Relaxed crystal structures

KPaHf2N4 (R3m), relaxed in r2SCAN:
{"group": "R3m", "cell": {"a": 3.315, "c": 35.968}, "sites": [["K", "3a", 0, 0, 0], ["N", "3a", 0, 0, 0.1259], ["Pa", "3a", 0, 0, 0.2412], ["N", "3a", 0, 0, 0.3938], ["Hf", "3a", 0, 0, 0.4967], ["N", "3a", 0, 0, 0.6083], ["Hf", "3a", 0, 0, 0.7531], ["N", "3a", 0, 0, 0.8604]]}

RaHf2N3 (P-3m1), relaxed in r2SCAN:
{"group": "P-3m1", "cell": {"a": 3.333, "c": 9.204}, "sites": [["Ra", "1a", 0, 0, 0], ["Hf", "2d", "1/3", "2/3", 0.3501], ["N", "1b", 0, 0, 0.5], ["N", "2d", "1/3", "2/3", 0.7582]]}

Ra3Hf8N12 (P-3m1), relaxed in r2SCAN:
{"group": "P-3m1", "cell": {"a": 6.57, "c": 9.243}, "sites": [["Ra", "3e", 0.5, 0, 0], ["N", "6i", 0.8318, 0.1682, 0.243], ["N", "2d", "1/3", "2/3", 0.237], ["Hf", "6i", 0.165, 0.835, 0.348], ["Hf", "2d", "1/3", "2/3", 0.6477], ["N", "1b", 0, 0, 0.5], ["N", "3f", 0.5, 0, 0.5]]}

Ra3Hf8N12 (P321), relaxed in r2SCAN:
{"group": "P321", "cell": {"a": 6.539, "c": 9.452}, "sites": [["Ra", "3e", 0.4097, 0, 0], ["N", "6g", 0.832, 0.1662, 0.2503], ["N", "2d", "1/3", "2/3", 0.2408], ["Hf", "6g", 0.1639, 0.8316, 0.3509], ["Hf", "2d", "1/3", "2/3", 0.6479], ["N", "1b", 0, 0, 0.5], ["N", "3f", 0.5002, 0, 0.5]]}

BaHf2N3 (Cmcm), relaxed in r2SCAN:
{"group": "Cmcm", "cell": {"a": 3.835, "b": 23.03, "c": 4.45}, "sites": [["Ba", "4c", 0, 0.3036, 0.25], ["Hf", "4c", 0, 0.0974, 0.25], ["Hf", "4c", 0, 0.4561, 0.25], ["N", "4c", 0, 0.183, 0.25], ["N", "4c", 0, 0.9166, 0.25], ["N", "4c", 0, 0.5504, 0.25]]}

BaHf2N3 (P63/mmc), relaxed in r2SCAN:
{"group": "P6_3/mmc", "cell": {"a": 3.288, "c": 36.16}, "sites": [["Hf", "2a", 0, 0, 0], ["N", "4f", "1/3", "2/3", 0.0326], ["Ba", "4f", "2/3", "1/3", 0.0864], ["N", "4e", 0, 0, 0.146], ["Hf", "4f", "1/3", "2/3", 0.1756], ["N", "4f", "2/3", "1/3", 0.212], ["Hf", "2b", 0, 0, 0.25]]}
